Relaxed structures from a DFT study of gaseous GeH3Me; name: methylgermane

They can include metastable forms and fragments. An ion may have rearranged or come apart. Learned potentials proposed many of the starting structures.

The cation of GeH3Me (1 C, 1 Ge and 6 H atoms, charge +1, doublet), relaxed in ωB97X-D3(BJ):
8
pbc="F F F"
Ge -0.201 -0.577 -0.877
H -0.416 -1.861 0.804
H 0.348 -1.81 0.832
H 1.121 -1.164 -1.414
C -0.222 1.117 0.053
H -1.147 1.254 0.61
H 0.651 1.151 0.711
H -0.136 1.89 -0.718
